Relaxed structures from a DFT study of an adlayer of Me-amd on Al/Ni-terminated NiAl(110)

They can include metastable forms and reference structures, such as a clean host or a free molecule. Learned potentials proposed many of the starting structures, and made any amorphous part.

A slab (Al56C8H18N4Ni56), relaxed in rev-vdW-DF2 with the first 56 atoms held:
142
Lattice="14.112 0 0 -4.704 11.6418 0 0 0 25" pbc="T T F"
Ni 0 0 6
Ni 7.056 0 6
Al 4.704 0.832 6
Al 11.76 0.832 6
Ni 2.352 1.663 6
Ni 9.408 1.663 6
Al 0 2.495 6
Al 7.056 2.495 6
Ni 4.704 3.326 6
Ni 11.76 3.326 6
Al 2.352 4.158 6
Al 9.408 4.158 6
Ni 0 4.989 6
Ni 7.056 4.989 6
Al -2.352 5.821 6
Al 4.704 5.821 6
Ni 2.352 6.652 6
Ni 9.408 6.652 6
Al 0 7.484 6
Al 7.056 7.484 6
Ni -2.352 8.316 6
Ni 4.704 8.316 6
Al 2.352 9.147 6
Al 9.408 9.147 6
Ni 0 9.979 6
Ni 7.056 9.979 6
Al -2.352 10.81 6
Al 4.704 10.81 6
Ni 3.528 0 8.037
Ni 10.584 0 8.037
Al 1.176 0.832 8.037
Al 8.232 0.832 8.037
Ni 5.88 1.663 8.037
Ni 12.936 1.663 8.037
Al 3.528 2.495 8.037
Al 10.584 2.495 8.037
Ni 1.176 3.326 8.037
Ni 8.232 3.326 8.037
Al -1.176 4.158 8.037
Al 5.88 4.158 8.037
Ni 3.528 4.989 8.037
Ni 10.584 4.989 8.037
Al 1.176 5.821 8.037
Al 8.232 5.821 8.037
Ni -1.176 6.652 8.037
Ni 5.88 6.652 8.037
Al 3.528 7.484 8.037
Al 10.584 7.484 8.037
Ni 1.176 8.316 8.037
Ni 8.232 8.316 8.037
Al -1.176 9.147 8.037
Al 5.88 9.147 8.037
Ni -3.528 9.979 8.037
Ni 3.528 9.979 8.037
Al 1.176 10.81 8.037
Al 8.232 10.81 8.037
Ni 2.361 1.671 10.034
Ni 9.393 1.66 10.01
Al 0.018 2.511 10.047
Al 7.038 2.479 10.046
Ni 4.695 3.32 10.034
Ni 11.774 3.329 10.009
Ni 0.006 5 10.042
Al 4.685 5.805 10.038
Ni 2.344 6.653 10.041
Ni 0.008 9.979 10.041
Al -2.332 10.827 10.036
Ni 2.346 11.631 10.043
Ni 14.099 0.006 10.059
Al 4.706 0.83 10.066
Al 11.758 0.835 10.066
Al 2.351 4.161 10.066
Al 9.41 4.153 10.066
Ni 7.068 4.982 10.059
Al -2.34 5.829 10.056
Ni 9.417 6.643 10.148
Al -0.001 7.49 10.068
Al 7.048 7.474 10.053
Ni -2.365 8.316 10.069
Ni 4.717 8.316 10.069
Al 2.352 9.141 10.068
Al 9.414 9.156 10.058
Ni 7.045 9.985 10.149
Al 4.692 10.803 10.056
Ni 10.537 0.014 11.938
Ni 12.966 1.706 11.938
Ni 8.201 3.284 11.937
Ni 10.631 4.973 11.936
Ni 5.849 6.608 11.929
Ni 8.227 8.31 11.895
Ni -3.492 10.028 11.927
Ni 3.536 0.003 11.989
Ni 5.877 1.653 11.992
Ni 1.18 3.339 11.992
Ni 3.52 4.989 11.989
Ni -1.185 6.659 11.989
Ni 1.176 8.316 11.996
Ni 3.536 9.973 11.989
Al 1.199 0.852 12.149
Al 8.226 0.822 12.196
Al 3.528 2.495 12.199
Al 10.584 2.494 12.152
Al 5.857 4.141 12.15
Al -1.171 4.168 12.196
Al 1.17 5.827 12.201
Al 3.512 7.481 12.158
Al -1.159 9.152 12.16
Al 1.181 10.806 12.201
Al 8.236 5.798 12.362
Al 10.576 7.489 12.383
Al 5.884 9.145 12.395
Al 8.225 10.832 12.354
H 13.42 1.102 14.349
N 8.636 5.771 14.295
N 10.082 7.596 14.292
N 6.397 9.025 14.299
H -3.121 9.48 14.341
N 7.872 10.828 14.293
H 7.669 3.912 14.356
H 5.246 7.276 14.385
C 9.387 6.661 14.954
C 7.158 9.911 14.955
C 13.153 0.298 15.054
C 8.081 4.652 15.06
C 5.761 7.96 15.077
C -3.412 8.687 15.05
H 14.075 0.009 15.589
H 6.499 7.35 15.625
H -2.499 8.365 15.582
H 8.847 4.133 15.657
H 7.26 4.971 15.727
H 12.435 0.728 15.769
H 5.015 8.351 15.789
H 10 9.143 15.768
C 9.484 6.551 16.457
C 7.183 9.877 16.465
H 10.098 5.67 16.711
H 7.26 8.846 16.83
H 8.499 6.394 16.916
H 9.954 7.424 16.915
H 6.243 10.289 16.869
H 8.014 10.453 16.88

A slab (Al56C8H18N4Ni56), relaxed in rev-vdW-DF2 with the first 56 atoms held:
142
Lattice="14.112 0 0 -4.704 11.6418 0 0 0 25" pbc="T T F"
Ni 0 0 6
Ni 7.056 0 6
Al 4.704 0.832 6
Al 11.76 0.832 6
Ni 2.352 1.663 6
Ni 9.408 1.663 6
Al 0 2.495 6
Al 7.056 2.495 6
Ni 4.704 3.326 6
Ni 11.76 3.326 6
Al 2.352 4.158 6
Al 9.408 4.158 6
Ni 0 4.989 6
Ni 7.056 4.989 6
Al -2.352 5.821 6
Al 4.704 5.821 6
Ni 2.352 6.652 6
Ni 9.408 6.652 6
Al 0 7.484 6
Al 7.056 7.484 6
Ni -2.352 8.316 6
Ni 4.704 8.316 6
Al 2.352 9.147 6
Al 9.408 9.147 6
Ni 0 9.979 6
Ni 7.056 9.979 6
Al -2.352 10.81 6
Al 4.704 10.81 6
Ni 3.528 0 8.037
Ni 10.584 0 8.037
Al 1.176 0.832 8.037
Al 8.232 0.832 8.037
Ni 5.88 1.663 8.037
Ni 12.936 1.663 8.037
Al 3.528 2.495 8.037
Al 10.584 2.495 8.037
Ni 1.176 3.326 8.037
Ni 8.232 3.326 8.037
Al -1.176 4.158 8.037
Al 5.88 4.158 8.037
Ni 3.528 4.989 8.037
Ni 10.584 4.989 8.037
Al 1.176 5.821 8.037
Al 8.232 5.821 8.037
Ni -1.176 6.652 8.037
Ni 5.88 6.652 8.037
Al 3.528 7.484 8.037
Al 10.584 7.484 8.037
Ni 1.176 8.316 8.037
Ni 8.232 8.316 8.037
Al -1.176 9.147 8.037
Al 5.88 9.147 8.037
Ni -3.528 9.979 8.037
Ni 3.528 9.979 8.037
Al 1.176 10.81 8.037
Al 8.232 10.81 8.037
Ni 2.337 1.66 10.009
Ni 9.417 1.671 10.034
Al -0.018 2.479 10.046
Al 7.074 2.51 10.047
Ni 4.719 3.329 10.009
Ni 11.751 3.319 10.034
Ni 7.062 5 10.042
Al 11.741 5.805 10.038
Ni 9.4 6.653 10.041
Ni 7.064 9.979 10.041
Al 4.723 10.826 10.037
Ni 9.402 11.631 10.042
Ni 7.043 0.006 10.059
Al 4.702 0.836 10.066
Al 11.761 0.829 10.067
Al 2.354 4.153 10.067
Al 9.407 4.16 10.067
Ni 0.013 4.982 10.059
Al 4.716 5.829 10.056
Ni 2.362 6.645 10.148
Al -0.007 7.474 10.055
Al 7.056 7.49 10.068
Ni -2.339 8.316 10.068
Ni 4.691 8.316 10.068
Al 9.408 9.141 10.067
Al 2.359 9.156 10.055
Ni -0.01 9.986 10.149
Al -2.364 10.803 10.056
Ni 3.481 0.014 11.937
Ni 5.911 1.706 11.938
Ni 1.145 3.283 11.938
Ni 3.576 4.975 11.937
Ni -1.208 6.607 11.928
Ni 1.175 8.314 11.894
Ni 3.561 10.025 11.928
Ni 10.592 0.002 11.989
Ni 12.933 1.652 11.992
Ni 8.236 3.338 11.992
Ni 10.576 4.988 11.989
Ni 5.871 6.658 11.989
Ni 8.232 8.316 11.996
Ni -3.519 9.973 11.989
Al 1.171 0.822 12.196
Al 8.255 0.85 12.15
Al 3.528 2.494 12.152
Al 10.584 2.495 12.199
Al -1.199 4.14 12.151
Al 5.886 4.167 12.196
Al 8.226 5.826 12.201
Al 10.568 7.48 12.157
Al 5.897 9.151 12.158
Al 8.237 10.805 12.201
Al 1.182 5.799 12.358
Al 3.521 7.489 12.391
Al -1.17 9.143 12.393
Al 1.17 10.832 12.357
H 6.352 1.111 14.346
H 0.713 3.869 14.343
N 1.565 5.782 14.292
N 3.023 7.598 14.301
N -0.667 9.03 14.3
N 0.802 10.837 14.293
H -1.797 7.267 14.38
H 4.1 9.393 14.367
C 2.293 6.688 14.957
C 0.081 9.926 14.957
C 6.071 0.314 15.053
C 1.008 4.66 15.051
C -1.31 7.967 15.076
C 3.665 8.666 15.071
H 6.985 0.028 15.606
H 0.106 4.946 15.622
H 1.745 4.215 15.738
H -0.581 7.375 15.653
H 4.479 8.288 15.714
H 2.942 9.223 15.689
H 5.343 0.751 15.754
H -2.083 8.358 15.761
C 2.324 6.644 16.467
C 0.076 9.927 16.467
H 3.145 5.985 16.798
H -0.831 10.434 16.839
H 1.393 6.246 16.883
H 2.508 7.632 16.9
H 0.056 8.905 16.864
H 0.946 10.444 16.884

A slab (Al56C12H27N6Ni56), relaxed in rev-vdW-DF2 with the first 56 atoms held:
157
Lattice="14.112 0 0 -4.704 11.6418 0 0 0 25" pbc="T T F"
Ni 0 0 6
Ni 7.056 0 6
Al 4.704 0.832 6
Al 11.76 0.832 6
Ni 2.352 1.663 6
Ni 9.408 1.663 6
Al 0 2.495 6
Al 7.056 2.495 6
Ni 4.704 3.326 6
Ni 11.76 3.326 6
Al 2.352 4.158 6
Al 9.408 4.158 6
Ni 0 4.989 6
Ni 7.056 4.989 6
Al -2.352 5.821 6
Al 4.704 5.821 6
Ni 2.352 6.652 6
Ni 9.408 6.652 6
Al 0 7.484 6
Al 7.056 7.484 6
Ni -2.352 8.316 6
Ni 4.704 8.316 6
Al 2.352 9.147 6
Al 9.408 9.147 6
Ni 0 9.979 6
Ni 7.056 9.979 6
Al -2.352 10.81 6
Al 4.704 10.81 6
Ni 3.528 0 8.037
Ni 10.584 0 8.037
Al 1.176 0.832 8.037
Al 8.232 0.832 8.037
Ni 5.88 1.663 8.037
Ni 12.936 1.663 8.037
Al 3.528 2.495 8.037
Al 10.584 2.495 8.037
Ni 1.176 3.326 8.037
Ni 8.232 3.326 8.037
Al -1.176 4.158 8.037
Al 5.88 4.158 8.037
Ni 3.528 4.989 8.037
Ni 10.584 4.989 8.037
Al 1.176 5.821 8.037
Al 8.232 5.821 8.037
Ni -1.176 6.652 8.037
Ni 5.88 6.652 8.037
Al 3.528 7.484 8.037
Al 10.584 7.484 8.037
Ni 1.176 8.316 8.037
Ni 8.232 8.316 8.037
Al -1.176 9.147 8.037
Al 5.88 9.147 8.037
Ni -3.528 9.979 8.037
Ni 3.528 9.979 8.037
Al 1.176 10.81 8.037
Al 8.232 10.81 8.037
Ni 0 0 10.011
Al 11.751 0.824 10.009
Ni 9.373 1.636 10.032
Ni 2.35 1.678 10.018
Al 7.025 2.482 10.001
Ni 4.692 3.354 10.025
Al 2.359 4.173 10.049
Al 7.05 7.468 10.049
Ni 4.717 8.287 10.024
Al 2.384 9.16 10.001
Ni 0.036 10.005 10.031
Ni 7.059 9.963 10.018
Al -2.342 10.817 10.009
Al 4.705 0.843 10.057
Al -0.003 2.5 10.07
Ni 11.764 3.348 10.075
Al 9.406 4.16 10.077
Ni 7.064 4.979 10.061
Al 4.704 5.821 10.082
Ni 2.344 6.662 10.061
Al 0.002 7.481 10.076
Ni -2.356 8.293 10.074
Al 9.412 9.142 10.069
Al 4.704 10.798 10.058
Ni 7.056 0 10.183
Ni -0.004 4.999 10.159
Al -2.352 5.821 10.177
Ni 9.412 6.642 10.159
Ni 3.492 0.027 11.93
Ni 12.894 1.589 11.927
Ni 5.882 1.708 11.938
Ni 8.137 3.202 11.903
Ni 1.224 3.34 11.949
Ni 8.185 8.301 11.949
Ni 1.271 8.438 11.902
Ni 3.526 9.932 11.939
Ni -3.485 10.053 11.926
Ni 5.92 11.614 11.93
Ni 3.512 4.988 12.01
Ni 5.896 6.653 12.009
Al 10.557 2.432 12.06
Ni 10.488 4.933 12.092
Ni -1.079 6.708 12.092
Al -1.149 9.208 12.056
Al 1.159 0.864 12.165
Al 3.533 2.499 12.187
Al 5.856 4.163 12.196
Al 3.552 7.478 12.196
Al 5.876 9.141 12.185
Al 8.251 10.777 12.165
Al -1.215 4.095 12.255
Al 1.217 5.828 12.276
Al 8.191 5.814 12.276
Al 10.624 7.547 12.254
Al 8.248 0.766 12.42
Al 1.162 10.873 12.42
H 8.529 3.438 14.001
N 9.43 5.345 13.968
N -0.024 6.299 13.968
H 0.879 8.206 13.998
N -0.978 4.199 14.202
N 10.386 7.445 14.201
H 12.547 2.2 14.338
H -3.144 9.445 14.335
N 8.163 0.355 14.355
H 10.249 0.475 14.372
H -0.808 10.89 14.419
N 1.245 11.287 14.355
C 8.958 4.165 14.712
C 0.449 7.481 14.711
C -0.456 5.274 14.761
C 9.865 6.37 14.761
C 7.049 0.022 15.017
C 12.848 3.017 15.014
C -3.439 8.627 15.013
C 9.421 0.43 15.099
C 0.001 11.167 15.113
H 9.788 3.66 15.236
H -0.38 7.988 15.234
H 8.16 4.413 15.434
H 1.247 7.233 15.432
H 4.407 0.481 15.578
H -0.377 2.672 15.57
H 9.788 8.969 15.573
H 9.485 1.331 15.736
H 12.019 3.194 15.722
H -2.607 8.452 15.717
H 4.885 11.178 15.722
H 0.063 10.395 15.901
C -0.287 5.365 16.256
C 9.698 6.279 16.256
C 7.003 0.077 16.526
H 0.783 5.315 16.52
H 8.63 6.331 16.523
H 10.079 5.322 16.637
H -0.668 6.322 16.637
H 6.176 0.726 16.849
H -0.804 4.554 16.775
H 10.218 7.089 16.774
H 2.106 10.719 16.947
H 7.928 0.462 16.959

A slab (Al56C12H27N6Ni56), relaxed in rev-vdW-DF2 with the first 56 atoms held:
157
Lattice="14.112 0 0 -4.704 11.6418 0 0 0 25" pbc="T T F"
Ni 0 0 6
Ni 7.056 0 6
Al 4.704 0.832 6
Al 11.76 0.832 6
Ni 2.352 1.663 6
Ni 9.408 1.663 6
Al 0 2.495 6
Al 7.056 2.495 6
Ni 4.704 3.326 6
Ni 11.76 3.326 6
Al 2.352 4.158 6
Al 9.408 4.158 6
Ni 0 4.989 6
Ni 7.056 4.989 6
Al -2.352 5.821 6
Al 4.704 5.821 6
Ni 2.352 6.652 6
Ni 9.408 6.652 6
Al 0 7.484 6
Al 7.056 7.484 6
Ni -2.352 8.316 6
Ni 4.704 8.316 6
Al 2.352 9.147 6
Al 9.408 9.147 6
Ni 0 9.979 6
Ni 7.056 9.979 6
Al -2.352 10.81 6
Al 4.704 10.81 6
Ni 3.528 0 8.037
Ni 10.584 0 8.037
Al 1.176 0.832 8.037
Al 8.232 0.832 8.037
Ni 5.88 1.663 8.037
Ni 12.936 1.663 8.037
Al 3.528 2.495 8.037
Al 10.584 2.495 8.037
Ni 1.176 3.326 8.037
Ni 8.232 3.326 8.037
Al -1.176 4.158 8.037
Al 5.88 4.158 8.037
Ni 3.528 4.989 8.037
Ni 10.584 4.989 8.037
Al 1.176 5.821 8.037
Al 8.232 5.821 8.037
Ni -1.176 6.652 8.037
Ni 5.88 6.652 8.037
Al 3.528 7.484 8.037
Al 10.584 7.484 8.037
Ni 1.176 8.316 8.037
Ni 8.232 8.316 8.037
Al -1.176 9.147 8.037
Al 5.88 9.147 8.037
Ni -3.528 9.979 8.037
Ni 3.528 9.979 8.037
Al 1.176 10.81 8.037
Al 8.232 10.81 8.037
Ni 14.101 0.003 10.035
Al 4.702 0.835 10.044
Ni 2.337 1.67 10.013
Ni 9.418 1.653 10.018
Ni 11.768 3.327 10.029
Al 2.338 4.144 10.04
Al 11.751 5.82 10.027
Al -0.009 7.483 10.049
Al 7.07 7.496 10.028
Ni -2.346 8.335 10.048
Ni 4.697 8.312 10.034
Al 9.404 9.142 10.034
Ni 7.066 9.988 10.028
Al 4.721 10.82 10.039
Al 11.763 0.838 10.069
Al -0.005 2.494 10.068
Al 7.057 2.486 10.054
Ni 4.73 3.327 10.051
Al 9.415 4.153 10.053
Ni 0.009 5.005 10.071
Al 4.706 5.818 10.061
Ni 2.349 6.636 10.136
Ni 9.386 6.632 10.066
Al 2.357 9.147 10.053
Al -2.357 10.814 10.062
Ni 2.34 11.622 10.059
Ni 7.067 4.984 10.165
Ni -0.006 9.992 10.154
Ni 3.525 0.035 11.937
Ni 8.257 3.297 11.927
Ni 3.51 4.935 11.911
Ni -1.207 6.644 11.93
Ni 5.916 6.698 11.895
Ni 1.168 8.313 11.896
Ni -3.571 9.974 11.94
Ni 3.569 9.991 11.925
Ni 10.584 0.008 11.985
Ni 5.872 1.64 11.959
Ni 12.935 1.657 11.997
Ni 1.176 3.34 11.981
Ni 10.598 4.99 11.952
Ni 8.234 8.318 11.955
Al 3.516 2.478 12.149
Al 10.58 7.479 12.114
Al 5.898 9.168 12.142
Al 1.177 0.836 12.176
Al 8.235 0.841 12.151
Al 10.588 2.497 12.188
Al -1.183 4.146 12.154
Al 8.223 10.81 12.19
Al 3.542 7.473 12.343
Al 5.884 4.162 12.382
Al 1.179 5.83 12.406
Al 8.229 5.816 12.424
Al -1.192 9.155 12.38
Al 1.176 10.799 12.4
N 6.067 4.324 14.339
N 1.278 6.304 14.327
N 3.453 7.138 14.29
H 5.538 7.341 14.345
N -1.085 9.533 14.319
N 1.105 10.322 14.322
N 8.059 5.546 14.372
H -0.731 5.726 14.437
H -3.163 9.28 14.37
H 3.17 10.653 14.372
H 4.07 3.732 14.534
H 9.623 6.913 14.596
C 7.131 4.811 14.994
C 2.36 6.763 14.966
C 4.685 7.397 15.041
C 0.001 9.946 14.981
C 4.996 3.716 15.13
C 0.075 6.039 15.117
C -2.324 9.362 15.079
C 2.331 10.571 15.082
C 9.136 6.12 15.181
H 5.204 2.661 15.389
H 9.914 5.379 15.438
H 4.697 8.405 15.495
H -0.288 6.943 15.636
H -2.312 8.443 15.695
H -2.54 10.226 15.729
H 2.287 11.514 15.657
H 4.86 6.645 15.826
H 2.573 9.741 15.765
H 0.23 5.235 15.857
H 4.792 4.278 16.057
H 8.756 6.586 16.104
C 7.3 4.503 16.465
C 2.337 6.839 16.476
C -0.059 10.037 16.488
H 6.804 3.563 16.73
H 8.362 4.41 16.719
H 1.382 7.249 16.828
H -0.603 10.955 16.774
H 2.43 5.83 16.913
H 3.144 7.461 16.874
H -0.607 9.191 16.923
H 0.932 10.086 16.945
H 6.876 5.3 17.1

A slab (Al56C12H27N6Ni56), relaxed in rev-vdW-DF2 with the first 56 atoms held:
157
Lattice="14.112 0 0 -4.704 11.6418 0 0 0 25" pbc="T T F"
Ni 0 0 6
Ni 7.056 0 6
Al 4.704 0.832 6
Al 11.76 0.832 6
Ni 2.352 1.663 6
Ni 9.408 1.663 6
Al 0 2.495 6
Al 7.056 2.495 6
Ni 4.704 3.326 6
Ni 11.76 3.326 6
Al 2.352 4.158 6
Al 9.408 4.158 6
Ni 0 4.989 6
Ni 7.056 4.989 6
Al -2.352 5.821 6
Al 4.704 5.821 6
Ni 2.352 6.652 6
Ni 9.408 6.652 6
Al 0 7.484 6
Al 7.056 7.484 6
Ni -2.352 8.316 6
Ni 4.704 8.316 6
Al 2.352 9.147 6
Al 9.408 9.147 6
Ni 0 9.979 6
Ni 7.056 9.979 6
Al -2.352 10.81 6
Al 4.704 10.81 6
Ni 3.528 0 8.037
Ni 10.584 0 8.037
Al 1.176 0.832 8.037
Al 8.232 0.832 8.037
Ni 5.88 1.663 8.037
Ni 12.936 1.663 8.037
Al 3.528 2.495 8.037
Al 10.584 2.495 8.037
Ni 1.176 3.326 8.037
Ni 8.232 3.326 8.037
Al -1.176 4.158 8.037
Al 5.88 4.158 8.037
Ni 3.528 4.989 8.037
Ni 10.584 4.989 8.037
Al 1.176 5.821 8.037
Al 8.232 5.821 8.037
Ni -1.176 6.652 8.037
Ni 5.88 6.652 8.037
Al 3.528 7.484 8.037
Al 10.584 7.484 8.037
Ni 1.176 8.316 8.037
Ni 8.232 8.316 8.037
Al -1.176 9.147 8.037
Al 5.88 9.147 8.037
Ni -3.528 9.979 8.037
Ni 3.528 9.979 8.037
Al 1.176 10.81 8.037
Al 8.232 10.81 8.037
Ni 7.064 0.018 10.046
Al 4.705 0.833 10.023
Ni 2.36 1.675 10.023
Al 0.017 2.504 10.037
Ni 4.693 3.334 10.034
Ni 11.749 3.302 10.05
Al 9.398 4.154 10.03
Ni 0.011 4.981 10.019
Ni 7.04 5.002 10.015
Ni 9.436 6.644 10.05
Ni 2.356 6.654 10.034
Al 2.338 9.143 10.034
Al -2.342 10.819 10.037
Al 4.697 10.807 10.047
Ni 9.4 11.635 10.031
Al 11.765 0.829 10.055
Al 7.051 2.5 10.061
Al 2.354 4.165 10.071
Al -2.347 5.814 10.063
Al 4.699 5.825 10.067
Al 0.008 7.482 10.051
Al 7.051 7.475 10.056
Ni 4.715 8.331 10.074
Al 9.407 9.137 10.052
Ni -0.023 9.965 10.067
Ni 7.058 9.959 10.147
Ni 9.402 1.672 10.152
Ni -2.341 8.308 10.164
Ni 3.548 0.027 11.934
Ni 5.836 1.658 11.936
Ni 12.982 1.672 11.924
Ni 8.23 3.367 11.934
Ni 10.553 4.935 11.935
Ni -1.127 6.637 11.935
Ni 8.255 8.268 11.938
Ni -3.521 9.999 11.896
Ni 3.497 9.971 11.928
Ni 5.872 11.635 11.897
Ni 1.171 3.329 11.985
Ni 3.528 4.986 11.997
Ni 5.874 6.666 11.986
Ni 1.173 8.313 11.971
Al 1.198 0.841 12.136
Al -1.178 4.166 12.139
Al 1.18 10.802 12.115
Al 3.517 2.502 12.188
Al 5.881 4.162 12.175
Al 1.183 5.818 12.198
Al 8.212 5.817 12.162
Al 3.516 7.474 12.154
Al 8.215 0.844 12.376
Al 10.589 2.472 12.396
Al 10.607 7.471 12.393
Al -1.179 9.154 12.408
Al 5.887 9.15 12.399
Al 8.244 10.802 12.356
N 8.319 1.234 14.315
N 10.514 2.007 14.32
N 11.044 7.399 14.325
N -1.532 9.151 14.349
N 5.952 9.646 14.315
N 8.135 10.456 14.3
H -3.895 10.635 14.344
H 6.245 0.963 14.36
H 12.589 2.271 14.367
H 10.02 5.571 14.367
H 3.926 9.126 14.404
H -0.473 10.949 14.422
C 9.405 1.648 14.978
C -2.265 8.238 14.994
C 7.037 10.08 14.967
C 7.078 1.07 15.073
C 11.748 2.224 15.078
C 10.427 6.307 15.079
C 4.739 9.396 15.094
C -0.838 10.181 15.123
C 9.374 10.649 15.054
H 11.736 3.174 15.643
H 4.402 10.297 15.636
H 9.402 11.621 15.581
H 7.095 0.166 15.71
H 6.85 1.946 15.701
H 11.154 5.772 15.712
H 9.589 6.658 15.71
H 0.033 9.782 15.672
H 11.963 1.394 15.771
H 4.867 8.569 15.813
H 9.548 9.837 15.779
H -1.51 10.697 15.83
C 9.334 1.756 16.484
C -2.17 8.102 16.495
C 7.013 10.12 16.478
H -1.551 7.222 16.741
H 8.721 2.633 16.754
H 6.074 10.561 16.837
H 8.846 0.878 16.929
H 10.317 1.885 16.942
H -3.157 7.94 16.949
H 7.061 9.097 16.888
H 7.843 10.697 16.894
H -1.707 8.973 16.966

A slab (Al56C12H27N6Ni56), relaxed in rev-vdW-DF2 with the first 56 atoms held:
157
Lattice="14.112 0 0 -4.704 11.6418 0 0 0 25" pbc="T T F"
Ni 0 0 6
Ni 7.056 0 6
Al 4.704 0.832 6
Al 11.76 0.832 6
Ni 2.352 1.663 6
Ni 9.408 1.663 6
Al 0 2.495 6
Al 7.056 2.495 6
Ni 4.704 3.326 6
Ni 11.76 3.326 6
Al 2.352 4.158 6
Al 9.408 4.158 6
Ni 0 4.989 6
Ni 7.056 4.989 6
Al -2.352 5.821 6
Al 4.704 5.821 6
Ni 2.352 6.652 6
Ni 9.408 6.652 6
Al 0 7.484 6
Al 7.056 7.484 6
Ni -2.352 8.316 6
Ni 4.704 8.316 6
Al 2.352 9.147 6
Al 9.408 9.147 6
Ni 0 9.979 6
Ni 7.056 9.979 6
Al -2.352 10.81 6
Al 4.704 10.81 6
Ni 3.528 0 8.037
Ni 10.584 0 8.037
Al 1.176 0.832 8.037
Al 8.232 0.832 8.037
Ni 5.88 1.663 8.037
Ni 12.936 1.663 8.037
Al 3.528 2.495 8.037
Al 10.584 2.495 8.037
Ni 1.176 3.326 8.037
Ni 8.232 3.326 8.037
Al -1.176 4.158 8.037
Al 5.88 4.158 8.037
Ni 3.528 4.989 8.037
Ni 10.584 4.989 8.037
Al 1.176 5.821 8.037
Al 8.232 5.821 8.037
Ni -1.176 6.652 8.037
Ni 5.88 6.652 8.037
Al 3.528 7.484 8.037
Al 10.584 7.484 8.037
Ni 1.176 8.316 8.037
Ni 8.232 8.316 8.037
Al -1.176 9.147 8.037
Al 5.88 9.147 8.037
Ni -3.528 9.979 8.037
Ni 3.528 9.979 8.037
Al 1.176 10.81 8.037
Al 8.232 10.81 8.037
Ni 2.337 1.658 10.006
Ni 9.421 1.654 10.015
Al -0.014 2.477 10.05
Al 7.069 2.505 10.029
Ni 4.726 3.343 10.032
Ni 11.763 3.319 10.02
Al 2.342 4.144 10.037
Al 11.752 5.816 10.013
Ni 4.685 8.331 10.041
Al 2.357 9.159 10.045
Ni 7.066 9.977 10.04
Al 4.72 10.824 10.045
Ni 9.402 11.628 10.046
Ni 7.039 0.006 10.055
Al 4.7 0.839 10.061
Al 11.764 0.828 10.066
Al 9.408 4.155 10.06
Ni 0.014 4.988 10.06
Al 4.715 5.833 10.055
Ni 2.353 6.649 10.129
Ni 9.385 6.636 10.071
Al -0.005 7.481 10.054
Al 7.058 7.492 10.053
Ni -2.336 8.323 10.059
Al 9.41 9.139 10.063
Ni -0.007 9.994 10.149
Al -2.363 10.805 10.052
Ni 7.06 5.001 10.189
Ni 3.483 0.012 11.932
Ni 5.913 1.716 11.928
Ni 1.159 3.3 11.937
Ni 8.235 3.289 11.937
Ni 3.525 4.966 11.893
Ni 10.617 5.001 11.934
Ni -1.207 6.609 11.919
Ni 5.863 6.703 11.946
Ni 1.185 8.332 11.89
Ni 3.538 10.012 11.93
Ni 10.595 0.002 11.988
Ni 12.935 1.649 11.992
Ni 8.223 8.304 11.984
Ni -3.517 9.983 11.984
Al 3.523 2.483 12.128
Al -1.189 4.136 12.143
Al 10.575 7.498 12.124
Al 1.174 0.831 12.196
Al 8.253 0.837 12.153
Al 10.586 2.498 12.177
Al 5.887 9.158 12.157
Al 8.237 10.798 12.196
Al 5.874 4.179 12.398
Al 1.176 5.81 12.368
Al 8.235 5.812 12.411
Al 3.514 7.484 12.398
Al -1.165 9.14 12.384
Al 1.169 10.838 12.375
N 5.965 4.588 14.326
N 8.154 5.373 14.334
N 1.465 5.86 14.322
N 3.038 7.582 14.328
N -0.719 9.075 14.312
N 0.741 10.889 14.31
H 6.39 1.117 14.351
H 0.57 3.971 14.416
H 3.883 4.403 14.355
H 10.193 5.832 14.405
H -1.658 7.211 14.37
H 4.335 9.225 14.434
C 7.066 4.958 14.991
C 2.189 6.775 14.977
C -0.031 10.015 14.97
C 5.988 0.378 15.063
C 4.719 4.414 15.074
C 0.81 4.804 15.097
C 9.378 5.592 15.105
C -1.385 8.016 15.073
C 3.698 8.632 15.104
H 4.688 3.459 15.631
H -0.138 5.138 15.557
H -2.312 8.368 15.56
H 2.975 9.336 15.551
H 6.816 0.077 15.732
H 5.216 0.892 15.659
H 9.691 4.689 15.655
H 4.538 5.247 15.771
H 9.277 6.431 15.816
H -0.724 7.566 15.83
H 1.467 4.395 15.881
H 4.337 8.219 15.905
C 7.106 4.912 16.5
C 2.057 6.917 16.477
C -0.165 10.158 16.468
H 1.906 7.972 16.744
H -0.829 11.012 16.686
H 7.977 4.332 16.835
H 6.21 4.458 16.93
H 7.22 5.927 16.916
H 1.22 6.339 16.877
H -0.603 9.274 16.937
H 0.801 10.372 16.944
H 2.978 6.591 16.989
